Relaxed structures: F-43m InP(110) on I4/m Ba2CaWO6(112)

2 cells of InP(110) on 1 of Ba2CaWO6(112), with [001] along [11-1]; the film is strained by +0.7% and +0.7% in the plane and −0.4% along its normal. The learned potential PET-MAD placed the film on the substrate, for up to three pairs of terminations. DFT then relaxed up to 6 Å on each side of the interface, with the rest of the substrate held and the rest of the film rigid, and the same atoms of each slab alone.

The interface (14 Ba, 7 Ca, 22 In, 42 O, 22 P and 7 W atoms), relaxed in r2SCAN+rVV10:
114
Lattice="5.9258 0 0 0 8.3789 0 0 0 56" pbc="T T F"
O 4.606 4.196 6.642
O 2.257 8.37 6.594
Ca 0.295 8.373 7.522
Ba 3.056 2.011 7.62
Ba 3.057 6.352 7.627
O 0.136 2.302 7.775
O 0.151 6.066 7.793
W 5.855 4.183 7.942
O 1.758 4.173 8.555
O 4.311 8.374 9.249
O 1.525 0.033 9.414
O 4.895 4.179 9.461
Ca 2.935 4.186 10.64
O 2.953 6.454 10.634
W 2.965 8.373 10.626
O 3.018 1.917 10.689
Ba 5.922 1.959 10.757
Ba 0.003 6.404 10.759
O 1.609 0 12.031
O 4.326 8.325 12.031
O 1.363 4.189 12.278
O 4.572 4.244 12.278
Ca 0.004 0 13.636
Ba 2.967 2.095 13.636
O 5.892 2.269 13.598
W 0.004 4.189 13.636
Ba 2.967 6.284 13.636
O 0.042 6.11 13.674
O 1.362 4.135 14.994
O 4.571 4.189 14.994
O 4.325 0 15.241
O 1.608 0.054 15.241
W 2.966 0 16.599
O 3.004 1.921 16.637
Ba 0.003 2.095 16.599
Ca 2.966 4.189 16.599
Ba 0.003 6.284 16.599
O 2.928 6.458 16.561
O 1.607 0 17.957
O 4.324 8.325 17.957
O 1.361 4.189 18.203
O 4.57 4.244 18.203
O 5.89 2.269 19.523
Ca 0.002 0 19.562
Ba 2.965 2.095 19.562
W 0.002 4.189 19.562
O 0.04 6.11 19.6
Ba 2.965 6.284 19.562
O 1.36 4.135 20.92
O 4.569 4.189 20.92
O 4.323 0 21.166
O 1.606 0.054 21.166
Ba 5.924 1.948 22.433
Ba 0.002 6.459 22.441
Ca 2.991 4.196 22.525
O 2.923 6.467 22.516
W 2.971 0.011 22.578
O 2.976 1.929 22.56
O 0.94 4.201 23.573
O 4.361 8.364 23.863
O 1.617 0.008 23.95
O 4.128 4.204 24.588
W 0.067 4.199 25.131
O 5.761 2.327 25.27
O 5.769 6.068 25.279
Ba 2.909 2.025 25.477
Ba 2.904 6.373 25.48
Ca 5.72 0.008 25.92
O 1.489 4.194 26.275
O 3.704 0.009 26.831
P 1.04 1.92 28.396
P 1.042 6.474 28.397
In 2.715 0.009 28.706
In 2.057 4.197 28.769
P 4.117 4.197 30.413
In 5.623 2.081 30.547
In 5.623 6.313 30.547
P 4.19 0.008 30.713
P 1.185 2.14 32.636
In 2.716 4.198 32.597
P 1.185 6.255 32.636
In 2.595 0.008 32.685
P 4.152 0.008 34.709
In 5.623 2.102 34.71
P 4.152 4.197 34.709
In 5.623 6.291 34.71
In 2.661 0.007 36.783
P 1.19 2.103 36.782
In 2.661 4.197 36.783
P 1.19 6.292 36.782
P 4.152 0.008 38.855
In 5.623 2.102 38.856
P 4.152 4.197 38.855
In 5.623 6.291 38.856
In 2.661 0.007 40.929
P 1.19 2.103 40.928
In 2.661 4.197 40.929
P 1.19 6.292 40.928
P 4.152 0.008 43.002
In 5.623 2.102 43.002
P 4.152 4.197 43.002
In 5.623 6.291 43.002
In 2.64 0.012 45.038
In 2.64 4.201 45.038
P 1.16 2.106 45.097
P 1.16 6.295 45.097
P 4.147 0.012 47.127
P 4.147 4.201 47.127
In 5.608 2.107 47.219
In 5.608 6.296 47.219
In 2.243 0.014 48.771
In 2.243 4.204 48.771
P 1.017 2.107 49.421
P 1.017 6.297 49.421

The strained slab of F-43m InP(110) alone (22 In and 22 P atoms), relaxed in r2SCAN+rVV10:
44
Lattice="5.9258 0 0 0 8.3789 0 0 0 34.56" pbc="T T F"
P 1.052 2.104 6.699
P 1.052 6.293 6.699
In 2.28 0.009 7.359
In 2.28 4.199 7.359
In 5.66 2.103 8.901
In 5.66 6.293 8.901
P 4.191 0.009 9.006
P 4.191 4.198 9.006
P 1.201 2.103 11.037
P 1.2 6.292 11.037
In 2.681 0.008 11.089
In 2.681 4.198 11.089
P 4.192 0.006 13.133
In 5.663 2.1 13.134
P 4.192 4.196 13.133
In 5.663 6.29 13.134
In 2.7 0.006 15.207
P 1.23 2.101 15.207
In 2.7 4.195 15.207
P 1.23 6.29 15.207
P 4.192 0.006 17.28
In 5.663 2.1 17.28
P 4.192 4.196 17.28
In 5.663 6.29 17.28
In 2.7 0.006 19.353
P 1.23 2.101 19.353
In 2.7 4.195 19.353
P 1.23 6.29 19.353
P 4.192 0.006 21.426
In 5.663 2.1 21.427
P 4.192 4.196 21.426
In 5.663 6.29 21.427
In 2.68 0.01 23.463
P 1.2 2.104 23.522
In 2.68 4.2 23.463
P 1.2 6.294 23.522
P 4.187 0.01 25.552
In 5.648 2.105 25.644
P 4.187 4.2 25.552
In 5.648 6.295 25.644
In 2.283 0.013 27.195
In 2.283 4.202 27.195
P 1.057 2.106 27.846
P 1.057 6.295 27.846

The interface (14 Ba, 7 Ca, 22 In, 42 O, 22 P and 7 W atoms), relaxed in r2SCAN+rVV10:
114
Lattice="5.9258 0 0 0 8.3789 0 0 0 57.6" pbc="T T F"
O 1.465 4.168 7.294
O 4.47 4.214 7.293
W 0.003 4.184 8.356
O 5.894 2.238 8.546
Ba 2.973 2.39 8.642
Ba 2.961 5.981 8.64
O 0.042 6.133 8.561
Ca 0.005 8.377 8.625
O 1.362 4.155 9.931
O 4.578 4.201 9.929
O 1.643 0.049 10.034
O 4.29 8.356 10.034
Ba 0.008 2.188 11.413
Ba 0.006 6.189 11.416
O 2.92 6.461 11.431
O 3.009 1.911 11.484
Ca 2.969 4.187 11.504
W 2.968 8.374 11.465
O 1.609 0 12.81
O 4.326 8.325 12.81
O 1.363 4.189 13.057
O 4.572 4.244 13.057
Ca 0.004 0 14.415
Ba 2.967 2.095 14.415
O 5.892 2.269 14.377
W 0.004 4.189 14.415
Ba 2.967 6.284 14.415
O 0.042 6.11 14.453
O 1.362 4.135 15.773
O 4.571 4.189 15.773
O 4.325 0 16.02
O 1.608 0.054 16.02
O 2.928 6.458 17.34
W 2.966 0 17.378
O 3.004 1.921 17.416
Ba 0.003 2.095 17.378
Ca 2.966 4.189 17.378
Ba 0.003 6.284 17.378
O 1.607 0 18.736
O 4.324 8.325 18.736
O 1.361 4.189 18.982
O 4.57 4.244 18.983
Ca 0.002 0 20.341
Ba 2.965 2.095 20.341
O 5.89 2.269 20.303
W 0.002 4.189 20.341
Ba 2.965 6.284 20.341
O 0.04 6.11 20.379
O 1.36 4.135 21.699
O 4.569 4.189 21.699
O 4.323 0 21.945
O 1.606 0.054 21.945
Ca 2.972 4.194 23.244
W 2.96 0.008 23.289
O 3.006 1.919 23.304
Ba 0.013 2.159 23.324
Ba 0.013 6.232 23.324
O 2.937 6.472 23.254
O 1.617 0.011 24.718
O 4.289 8.348 24.728
O 1.419 4.189 24.85
O 4.649 4.217 24.756
O 0.041 2.263 26.124
Ba 2.944 2.302 26.069
O 0.076 6.127 26.143
Ba 2.94 6.089 26.062
Ca 5.882 0.004 26.244
W 5.9 4.197 26.301
O 4.434 4.199 27.341
O 1.4 4.18 27.544
P 3.62 1.973 29.277
P 3.616 6.419 29.272
In 2.335 4.195 29.444
In 2.332 0.007 30.065
In 4.976 2.15 31.429
P 0.573 4.196 31.37
In 4.975 6.241 31.424
P 0.426 0.006 31.632
P 3.485 2.127 33.536
In 1.967 4.196 33.528
P 3.487 6.264 33.534
In 2.051 0.005 33.621
P 0.502 0.006 35.627
In 4.957 2.1 35.627
P 0.502 4.196 35.627
In 4.957 6.29 35.627
In 1.994 0.006 37.7
P 3.465 2.101 37.7
In 1.994 4.195 37.7
P 3.465 6.291 37.7
P 0.502 0.006 39.773
In 4.957 2.1 39.773
P 0.502 4.196 39.773
In 4.957 6.29 39.773
In 1.994 0.006 41.847
P 3.465 2.101 41.846
In 1.994 4.195 41.847
P 3.465 6.291 41.846
P 0.502 0.006 43.919
In 4.957 2.1 43.92
P 0.502 4.196 43.919
In 4.957 6.29 43.92
In 2.014 0.01 45.956
P 3.494 2.104 46.015
In 2.014 4.2 45.956
P 3.494 6.294 46.015
P 0.507 0.01 48.045
P 0.507 4.2 48.045
In 4.972 2.105 48.137
In 4.972 6.295 48.137
In 2.411 0.013 49.689
In 2.411 4.202 49.689
P 3.637 2.106 50.339
P 3.637 6.295 50.339
